Relaxed structures from a DFT study of the reaction 2 Sb (top layer) → Sb2(g) + a dimer vacancy (desorption of a group V dimer) at the two atoms of one dimer (bare Sb and bare Sb) on clean Si(001)-2×1, strained by −3.0% in its plane

They can include metastable forms and reference structures, such as a clean host or a free molecule. Learned potentials proposed many of the starting structures, and made any amorphous part.

A slab (H32Sb2Si110), relaxed in r2SCAN+rVV10 with the first 64 atoms held:
144
Lattice="14.9135 0 0 0 14.9135 0 0 0 22.5" pbc="T T F"
H 1.864 0.753 6
H 5.593 0.753 6
H 9.321 0.753 6
H 13.049 0.753 6
H 1.864 2.975 6
H 5.593 2.975 6
H 9.321 2.975 6
H 13.049 2.975 6
H 1.864 4.482 6
H 5.593 4.482 6
H 9.321 4.482 6
H 13.049 4.482 6
H 1.864 6.704 6
H 5.593 6.704 6
H 9.321 6.704 6
H 13.049 6.704 6
H 1.864 8.21 6
H 5.593 8.21 6
H 9.321 8.21 6
H 13.049 8.21 6
H 1.864 10.432 6
H 5.593 10.432 6
H 9.321 10.432 6
H 13.049 10.432 6
H 1.864 11.938 6
H 5.593 11.938 6
H 9.321 11.938 6
H 13.049 11.938 6
H 1.864 14.16 6
H 5.593 14.16 6
H 9.321 14.16 6
H 13.049 14.16 6
Si 1.864 1.864 6.993
Si 5.593 1.864 6.993
Si 9.321 1.864 6.993
Si 13.049 1.864 6.993
Si 1.864 5.593 6.993
Si 5.593 5.593 6.993
Si 9.321 5.593 6.993
Si 13.049 5.593 6.993
Si 1.864 9.321 6.993
Si 5.593 9.321 6.993
Si 9.321 9.321 6.993
Si 13.049 9.321 6.993
Si 1.864 13.049 6.993
Si 5.593 13.049 6.993
Si 9.321 13.049 6.993
Si 13.049 13.049 6.993
Si 0 1.864 8.38
Si 3.728 1.864 8.38
Si 7.457 1.864 8.38
Si 11.185 1.864 8.38
Si 0 5.593 8.38
Si 3.728 5.593 8.38
Si 7.457 5.593 8.38
Si 11.185 5.593 8.38
Si 0 9.321 8.38
Si 3.728 9.321 8.38
Si 7.457 9.321 8.38
Si 11.185 9.321 8.38
Si 0 13.049 8.38
Si 3.728 13.049 8.38
Si 7.457 13.049 8.38
Si 11.185 13.049 8.38
Si 3.791 0 9.767
Si 7.444 0 9.767
Si 11.253 0 9.767
Si 14.897 0 9.767
Si 3.75 3.728 9.765
Si 7.405 3.729 9.777
Si 11.198 3.728 9.769
Si 14.855 3.727 9.767
Si 3.788 7.457 9.772
Si 7.414 7.457 9.756
Si 11.245 7.457 9.763
Si 14.892 7.457 9.766
Si 3.751 11.186 9.765
Si 7.405 11.184 9.776
Si 11.199 11.185 9.768
Si 14.856 11.187 9.767
Si 9.326 7.456 11.027
Si 1.889 0.001 11.064
Si 9.354 -0.001 11.063
Si 1.844 3.729 11.062
Si 9.304 3.743 11.09
Si 1.884 7.458 11.065
Si 1.844 11.186 11.063
Si 9.305 11.166 11.088
Si 5.623 0 11.241
Si 13.081 0 11.249
Si 5.566 3.729 11.245
Si 13.021 3.72 11.237
Si 13.072 7.457 11.244
Si 5.566 11.185 11.245
Si 13.021 11.193 11.237
Si 5.613 7.457 11.257
Si 1.865 1.866 12.426
Si 9.328 1.861 12.436
Si 1.861 5.592 12.428
Si 9.279 5.635 12.422
Si 1.862 9.323 12.428
Si 9.279 9.276 12.422
Si 1.867 13.05 12.427
Si 9.33 13.048 12.432
Si 5.59 1.861 12.671
Si 13.047 1.864 12.68
Si 5.596 5.585 12.683
Si 13.06 5.585 12.663
Si 5.596 9.329 12.683
Si 13.06 9.329 12.662
Si 13.048 13.05 12.681
Si 5.591 13.053 12.671
Si 11.077 5.628 13.911
Si 11.077 9.288 13.91
Si 3.641 1.748 13.978
Si 11.104 1.727 13.998
Si 0.089 1.981 13.976
Si 7.541 1.961 13.974
Si 0.086 5.467 13.981
Si 7.559 5.509 13.968
Si 3.64 5.71 13.975
Si 3.641 9.207 13.976
Si 0.086 9.442 13.98
Si 7.559 9.408 13.968
Si 0.09 12.928 13.977
Si 7.544 12.953 13.969
Si 3.642 13.168 13.979
Si 11.103 13.188 13.996
Si 8.463 0.001 14.725
Si 2.735 3.73 14.721
Si 10.141 3.678 14.714
Si 0.985 7.455 14.719
Si 2.739 11.187 14.725
Si 10.142 11.238 14.717
Si 0.995 14.911 14.718
Si 3.195 0.002 15.514
Si 10.662 0 15.545
Si 0.532 3.722 15.519
Si 7.946 3.728 15.473
Si 3.19 7.458 15.509
Si 0.534 11.187 15.519
Si 7.946 11.189 15.473
Sb 7.78 7.458 15.64
Sb 10.711 7.459 15.697

A slab (H32Si110), relaxed in r2SCAN+rVV10 with the first 64 atoms held:
142
Lattice="14.9135 0 0 0 14.9135 0 0 0 22.5" pbc="T T F"
H 1.864 0.753 6
H 5.593 0.753 6
H 9.321 0.753 6
H 13.049 0.753 6
H 1.864 2.975 6
H 5.593 2.975 6
H 9.321 2.975 6
H 13.049 2.975 6
H 1.864 4.482 6
H 5.593 4.482 6
H 9.321 4.482 6
H 13.049 4.482 6
H 1.864 6.704 6
H 5.593 6.704 6
H 9.321 6.704 6
H 13.049 6.704 6
H 1.864 8.21 6
H 5.593 8.21 6
H 9.321 8.21 6
H 13.049 8.21 6
H 1.864 10.432 6
H 5.593 10.432 6
H 9.321 10.432 6
H 13.049 10.432 6
H 1.864 11.938 6
H 5.593 11.938 6
H 9.321 11.938 6
H 13.049 11.938 6
H 1.864 14.16 6
H 5.593 14.16 6
H 9.321 14.16 6
H 13.049 14.16 6
Si 1.864 1.864 6.993
Si 5.593 1.864 6.993
Si 9.321 1.864 6.993
Si 13.049 1.864 6.993
Si 1.864 5.593 6.993
Si 5.593 5.593 6.993
Si 9.321 5.593 6.993
Si 13.049 5.593 6.993
Si 1.864 9.321 6.993
Si 5.593 9.321 6.993
Si 9.321 9.321 6.993
Si 13.049 9.321 6.993
Si 1.864 13.049 6.993
Si 5.593 13.049 6.993
Si 9.321 13.049 6.993
Si 13.049 13.049 6.993
Si 0 1.864 8.38
Si 3.728 1.864 8.38
Si 7.457 1.864 8.38
Si 11.185 1.864 8.38
Si 0 5.593 8.38
Si 3.728 5.593 8.38
Si 7.457 5.593 8.38
Si 11.185 5.593 8.38
Si 0 9.321 8.38
Si 3.728 9.321 8.38
Si 7.457 9.321 8.38
Si 11.185 9.321 8.38
Si 0 13.049 8.38
Si 3.728 13.049 8.38
Si 7.457 13.049 8.38
Si 11.185 13.049 8.38
Si 0.008 7.457 9.736
Si 3.738 7.456 9.73
Si 7.381 7.452 9.72
Si 11.272 7.465 9.732
Si 3.794 0.001 9.778
Si 7.445 0 9.787
Si 11.209 0 9.796
Si 3.764 3.73 9.773
Si 7.425 3.74 9.788
Si 11.193 3.741 9.78
Si 14.854 3.735 9.77
Si 3.774 11.179 9.777
Si 7.44 11.174 9.794
Si 11.206 11.172 9.777
Si 14.865 11.181 9.767
Si 14.868 14.911 9.785
Si 9.32 7.474 10.911
Si 1.879 -0.001 11.06
Si 9.322 0.008 11.148
Si 1.848 3.724 11.058
Si 9.311 3.794 11.131
Si 1.879 7.457 11.071
Si 9.333 11.137 11.136
Si 1.856 11.185 11.06
Si 13.016 3.754 11.246
Si 5.544 7.454 11.164
Si 13.122 7.46 11.179
Si 13.032 11.172 11.24
Si 5.629 0.003 11.271
Si 5.591 3.729 11.259
Si 5.605 11.165 11.263
Si 13.035 14.905 11.283
Si 1.866 1.862 12.425
Si 1.863 5.585 12.423
Si 9.34 5.756 12.425
Si 9.296 9.183 12.446
Si 1.86 9.325 12.428
Si 1.869 13.049 12.423
Si 9.296 1.923 12.486
Si 9.342 13.009 12.494
Si 5.577 5.643 12.63
Si 13.047 5.652 12.65
Si 5.59 9.253 12.646
Si 13.055 9.276 12.638
Si 5.621 1.88 12.714
Si 13.047 1.896 12.679
Si 5.609 13.028 12.691
Si 13.032 13.009 12.705
Si 7.532 6.032 13.869
Si 11.145 6.257 13.903
Si 7.484 8.659 13.914
Si 11.105 8.869 13.883
Si 3.643 1.745 13.974
Si 0.089 1.992 13.975
Si 11.103 2.035 13.991
Si 0.079 5.483 13.96
Si 3.645 5.715 13.969
Si 3.647 9.188 13.966
Si 0.075 9.436 13.969
Si 11.105 12.758 14.048
Si 0.093 12.919 13.973
Si 7.557 12.95 14.006
Si 3.646 13.165 13.973
Si 7.561 2.011 14.056
Si 0.975 -0.001 14.714
Si 2.746 3.731 14.713
Si 10.231 4.198 14.668
Si 0.992 7.459 14.707
Si 8.364 10.734 14.675
Si 2.755 11.175 14.71
Si 10.258 14.855 14.768
Si 8.034 4.1 15.254
Si 10.57 10.753 15.331
Si 8.058 14.911 15.299
Si 0.538 3.742 15.504
Si 3.188 7.454 15.51
Si 0.55 11.175 15.507
Si 3.18 14.912 15.505

A slab (H32Sb2Si110), relaxed in r2SCAN+rVV10 with the first 64 atoms held:
144
Lattice="14.9135 0 0 0 14.9135 0 0 0 25" pbc="T T F"
H 1.864 0.753 6
H 5.593 0.753 6
H 9.321 0.753 6
H 13.049 0.753 6
H 1.864 2.975 6
H 5.593 2.975 6
H 9.321 2.975 6
H 13.049 2.975 6
H 1.864 4.482 6
H 5.593 4.482 6
H 9.321 4.482 6
H 13.049 4.482 6
H 1.864 6.704 6
H 5.593 6.704 6
H 9.321 6.704 6
H 13.049 6.704 6
H 1.864 8.21 6
H 5.593 8.21 6
H 9.321 8.21 6
H 13.049 8.21 6
H 1.864 10.432 6
H 5.593 10.432 6
H 9.321 10.432 6
H 13.049 10.432 6
H 1.864 11.938 6
H 5.593 11.938 6
H 9.321 11.938 6
H 13.049 11.938 6
H 1.864 14.16 6
H 5.593 14.16 6
H 9.321 14.16 6
H 13.049 14.16 6
Si 1.864 1.864 6.993
Si 5.593 1.864 6.993
Si 9.321 1.864 6.993
Si 13.049 1.864 6.993
Si 1.864 5.593 6.993
Si 5.593 5.593 6.993
Si 9.321 5.593 6.993
Si 13.049 5.593 6.993
Si 1.864 9.321 6.993
Si 5.593 9.321 6.993
Si 9.321 9.321 6.993
Si 13.049 9.321 6.993
Si 1.864 13.049 6.993
Si 5.593 13.049 6.993
Si 9.321 13.049 6.993
Si 13.049 13.049 6.993
Si 0 1.864 8.38
Si 3.728 1.864 8.38
Si 7.457 1.864 8.38
Si 11.185 1.864 8.38
Si 0 5.593 8.38
Si 3.728 5.593 8.38
Si 7.457 5.593 8.38
Si 11.185 5.593 8.38
Si 0 9.321 8.38
Si 3.728 9.321 8.38
Si 7.457 9.321 8.38
Si 11.185 9.321 8.38
Si 0 13.049 8.38
Si 3.728 13.049 8.38
Si 7.457 13.049 8.38
Si 11.185 13.049 8.38
Si 3.791 0 9.767
Si 7.444 0 9.767
Si 11.253 0 9.767
Si 14.897 0 9.767
Si 3.75 3.728 9.765
Si 7.405 3.729 9.777
Si 11.198 3.728 9.769
Si 14.855 3.727 9.767
Si 3.788 7.457 9.772
Si 7.414 7.457 9.756
Si 11.245 7.457 9.763
Si 14.892 7.457 9.766
Si 3.751 11.186 9.765
Si 7.405 11.184 9.776
Si 11.199 11.184 9.768
Si 14.856 11.187 9.767
Si 9.326 7.456 11.027
Si 1.889 0.001 11.064
Si 9.354 -0.001 11.063
Si 1.844 3.729 11.062
Si 9.304 3.743 11.09
Si 1.884 7.458 11.065
Si 1.844 11.186 11.063
Si 9.305 11.166 11.088
Si 5.623 0 11.241
Si 13.081 0 11.249
Si 5.566 3.729 11.245
Si 13.021 3.72 11.237
Si 13.072 7.457 11.244
Si 5.566 11.185 11.245
Si 13.021 11.193 11.237
Si 5.613 7.457 11.257
Si 1.865 1.866 12.426
Si 9.328 1.861 12.436
Si 1.861 5.592 12.428
Si 9.279 5.635 12.422
Si 1.862 9.323 12.428
Si 9.279 9.276 12.422
Si 1.867 13.05 12.427
Si 9.33 13.048 12.432
Si 5.59 1.861 12.671
Si 13.047 1.864 12.68
Si 5.596 5.585 12.683
Si 13.06 5.585 12.663
Si 5.596 9.329 12.683
Si 13.06 9.329 12.662
Si 13.048 13.05 12.681
Si 5.591 13.053 12.671
Si 11.077 5.628 13.911
Si 11.077 9.288 13.91
Si 3.641 1.748 13.977
Si 11.104 1.727 13.998
Si 0.089 1.981 13.976
Si 7.541 1.961 13.974
Si 0.086 5.467 13.981
Si 7.559 5.509 13.968
Si 3.64 5.71 13.975
Si 3.641 9.207 13.976
Si 0.086 9.442 13.98
Si 7.559 9.408 13.968
Si 0.09 12.928 13.977
Si 7.544 12.953 13.969
Si 3.642 13.168 13.979
Si 11.103 13.188 13.996
Si 8.463 0.001 14.725
Si 2.735 3.73 14.721
Si 10.141 3.678 14.714
Si 0.985 7.455 14.719
Si 2.739 11.187 14.725
Si 10.142 11.238 14.717
Si 0.995 14.911 14.718
Si 3.195 0.002 15.514
Si 10.662 0 15.545
Si 0.532 3.722 15.519
Si 7.946 3.728 15.473
Si 3.19 7.458 15.509
Si 0.534 11.187 15.519
Si 7.946 11.189 15.473
Sb 7.78 7.458 15.64
Sb 10.711 7.459 15.697

A slab (H32Si110), relaxed in r2SCAN+rVV10 with the first 64 atoms held:
142
Lattice="14.9135 0 0 0 14.9135 0 0 0 25" pbc="T T F"
H 1.864 0.753 6
H 5.593 0.753 6
H 9.321 0.753 6
H 13.049 0.753 6
H 1.864 2.975 6
H 5.593 2.975 6
H 9.321 2.975 6
H 13.049 2.975 6
H 1.864 4.482 6
H 5.593 4.482 6
H 9.321 4.482 6
H 13.049 4.482 6
H 1.864 6.704 6
H 5.593 6.704 6
H 9.321 6.704 6
H 13.049 6.704 6
H 1.864 8.21 6
H 5.593 8.21 6
H 9.321 8.21 6
H 13.049 8.21 6
H 1.864 10.432 6
H 5.593 10.432 6
H 9.321 10.432 6
H 13.049 10.432 6
H 1.864 11.938 6
H 5.593 11.938 6
H 9.321 11.938 6
H 13.049 11.938 6
H 1.864 14.16 6
H 5.593 14.16 6
H 9.321 14.16 6
H 13.049 14.16 6
Si 1.864 1.864 6.993
Si 5.593 1.864 6.993
Si 9.321 1.864 6.993
Si 13.049 1.864 6.993
Si 1.864 5.593 6.993
Si 5.593 5.593 6.993
Si 9.321 5.593 6.993
Si 13.049 5.593 6.993
Si 1.864 9.321 6.993
Si 5.593 9.321 6.993
Si 9.321 9.321 6.993
Si 13.049 9.321 6.993
Si 1.864 13.049 6.993
Si 5.593 13.049 6.993
Si 9.321 13.049 6.993
Si 13.049 13.049 6.993
Si 0 1.864 8.38
Si 3.728 1.864 8.38
Si 7.457 1.864 8.38
Si 11.185 1.864 8.38
Si 0 5.593 8.38
Si 3.728 5.593 8.38
Si 7.457 5.593 8.38
Si 11.185 5.593 8.38
Si 0 9.321 8.38
Si 3.728 9.321 8.38
Si 7.457 9.321 8.38
Si 11.185 9.321 8.38
Si 0 13.049 8.38
Si 3.728 13.049 8.38
Si 7.457 13.049 8.38
Si 11.185 13.049 8.38
Si 0.037 7.457 9.735
Si 3.766 7.457 9.732
Si 7.424 7.457 9.732
Si 11.32 7.456 9.713
Si 3.797 0 9.783
Si 7.446 0 9.785
Si 11.215 0 9.795
Si 14.871 0 9.779
Si 3.757 3.733 9.774
Si 7.41 3.74 9.783
Si 11.177 3.741 9.787
Si 14.845 3.732 9.773
Si 3.757 11.18 9.774
Si 7.409 11.174 9.783
Si 11.177 11.172 9.787
Si 14.845 11.182 9.773
Si 9.393 7.457 10.899
Si 1.878 0 11.059
Si 9.324 0 11.14
Si 1.841 3.726 11.059
Si 9.284 3.785 11.135
Si 1.905 7.457 11.073
Si 9.284 11.128 11.134
Si 1.841 11.186 11.06
Si 5.574 7.458 11.17
Si 13.151 7.457 11.175
Si 5.637 0 11.278
Si 13.046 0 11.277
Si 5.582 3.746 11.26
Si 13.004 3.738 11.251
Si 5.582 11.168 11.26
Si 13.003 11.177 11.252
Si 1.857 1.862 12.423
Si 1.87 5.586 12.427
Si 9.313 5.75 12.426
Si 9.313 9.163 12.422
Si 1.87 9.327 12.428
Si 1.857 13.05 12.423
Si 9.305 1.911 12.488
Si 9.304 13.002 12.488
Si 13.066 5.644 12.638
Si 5.6 5.654 12.647
Si 5.602 9.261 12.647
Si 13.065 9.271 12.638
Si 5.604 1.89 12.701
Si 13.024 1.886 12.702
Si 5.605 13.024 12.702
Si 13.023 13.028 12.704
Si 7.532 6.136 13.905
Si 11.134 6.153 13.871
Si 7.533 8.784 13.907
Si 11.13 8.766 13.871
Si 3.634 1.749 13.97
Si 11.072 1.907 14.026
Si 0.082 1.989 13.977
Si 7.536 2.105 14.034
Si 0.085 5.479 13.966
Si 3.657 5.72 13.97
Si 3.657 9.195 13.97
Si 0.084 9.434 13.966
Si 7.537 12.805 14.034
Si 0.082 12.925 13.976
Si 11.07 13.008 14.028
Si 3.634 13.167 13.97
Si 0.977 0 14.718
Si 2.748 3.74 14.712
Si 10.268 4.103 14.705
Si 0.998 7.456 14.707
Si 10.259 10.813 14.708
Si 2.749 11.176 14.713
Si 8.382 -0.001 14.786
Si 8.058 4.156 15.254
Si 8.051 10.759 15.273
Si 10.589 0.002 15.427
Si 3.184 0.001 15.506
Si 0.542 3.738 15.507
Si 3.193 7.458 15.507
Si 0.541 11.176 15.506

A slab (H32Si110), relaxed in r2SCAN+rVV10 with the first 64 atoms held:
142
Lattice="14.9135 0 0 0 14.9135 0 0 0 25" pbc="T T F"
H 1.864 0.753 6
H 5.593 0.753 6
H 9.321 0.753 6
H 13.049 0.753 6
H 1.864 2.975 6
H 5.593 2.975 6
H 9.321 2.975 6
H 13.049 2.975 6
H 1.864 4.482 6
H 5.593 4.482 6
H 9.321 4.482 6
H 13.049 4.482 6
H 1.864 6.704 6
H 5.593 6.704 6
H 9.321 6.704 6
H 13.049 6.704 6
H 1.864 8.21 6
H 5.593 8.21 6
H 9.321 8.21 6
H 13.049 8.21 6
H 1.864 10.432 6
H 5.593 10.432 6
H 9.321 10.432 6
H 13.049 10.432 6
H 1.864 11.938 6
H 5.593 11.938 6
H 9.321 11.938 6
H 13.049 11.938 6
H 1.864 14.16 6
H 5.593 14.16 6
H 9.321 14.16 6
H 13.049 14.16 6
Si 1.864 1.864 6.993
Si 5.593 1.864 6.993
Si 9.321 1.864 6.993
Si 13.049 1.864 6.993
Si 1.864 5.593 6.993
Si 5.593 5.593 6.993
Si 9.321 5.593 6.993
Si 13.049 5.593 6.993
Si 1.864 9.321 6.993
Si 5.593 9.321 6.993
Si 9.321 9.321 6.993
Si 13.049 9.321 6.993
Si 1.864 13.049 6.993
Si 5.593 13.049 6.993
Si 9.321 13.049 6.993
Si 13.049 13.049 6.993
Si 0 1.864 8.38
Si 3.728 1.864 8.38
Si 7.457 1.864 8.38
Si 11.185 1.864 8.38
Si 0 5.593 8.38
Si 3.728 5.593 8.38
Si 7.457 5.593 8.38
Si 11.185 5.593 8.38
Si 0 9.321 8.38
Si 3.728 9.321 8.38
Si 7.457 9.321 8.38
Si 11.185 9.321 8.38
Si 0 13.049 8.38
Si 3.728 13.049 8.38
Si 7.457 13.049 8.38
Si 11.185 13.049 8.38
Si 3.693 7.457 9.736
Si 7.323 7.457 9.714
Si 11.219 7.457 9.733
Si 14.877 7.457 9.733
Si 3.77 0 9.779
Si 7.426 0 9.795
Si 11.196 0 9.786
Si 14.844 0 9.782
Si 3.797 3.732 9.773
Si 7.465 3.741 9.787
Si 11.233 3.739 9.783
Si 14.886 3.733 9.773
Si 3.797 11.181 9.773
Si 7.465 11.173 9.787
Si 11.232 11.174 9.783
Si 14.885 11.18 9.774
Si 9.251 7.455 10.9
Si 1.85 0 11.058
Si 9.316 -0.001 11.14
Si 1.887 3.726 11.059
Si 9.358 3.786 11.134
Si 1.824 7.457 11.074
Si 9.357 11.127 11.135
Si 1.887 11.188 11.059
Si 5.492 7.457 11.176
Si 13.068 7.456 11.171
Si 5.595 0 11.276
Si 13.006 0 11.278
Si 5.638 3.737 11.251
Si 13.061 3.745 11.26
Si 5.638 11.176 11.25
Si 13.061 11.168 11.259
Si 1.87 1.863 12.423
Si 1.859 5.586 12.427
Si 9.329 5.749 12.427
Si 9.328 9.162 12.426
Si 1.859 9.329 12.427
Si 1.87 13.051 12.423
Si 9.338 1.912 12.487
Si 9.336 13.001 12.487
Si 5.577 5.643 12.638
Si 13.042 5.652 12.647
Si 5.577 9.271 12.639
Si 13.043 9.261 12.647
Si 5.616 1.886 12.702
Si 13.039 1.889 12.701
Si 5.616 13.028 12.701
Si 13.039 13.024 12.7
Si 7.51 6.147 13.875
Si 11.111 6.132 13.906
Si 7.509 8.764 13.874
Si 11.111 8.781 13.905
Si 0.094 1.746 13.972
Si 7.569 1.908 14.025
Si 3.645 1.99 13.976
Si 11.107 2.107 14.033
Si 3.644 5.482 13.966
Si 0.072 5.716 13.97
Si 0.073 9.193 13.971
Si 3.644 9.436 13.966
Si 11.106 12.809 14.032
Si 3.645 12.927 13.976
Si 7.567 13.005 14.024
Si 0.094 13.164 13.971
Si 2.749 0.002 14.718
Si 0.982 3.736 14.713
Si 8.379 4.1 14.71
Si 2.73 7.459 14.708
Si 8.376 10.813 14.709
Si 0.982 11.174 14.713
Si 10.271 0.001 14.79
Si 10.589 4.153 15.264
Si 10.586 10.762 15.256
Si 8.06 0 15.409
Si 3.188 3.74 15.506
Si 0.535 7.455 15.508
Si 3.188 11.178 15.506
Si 0.544 14.911 15.508
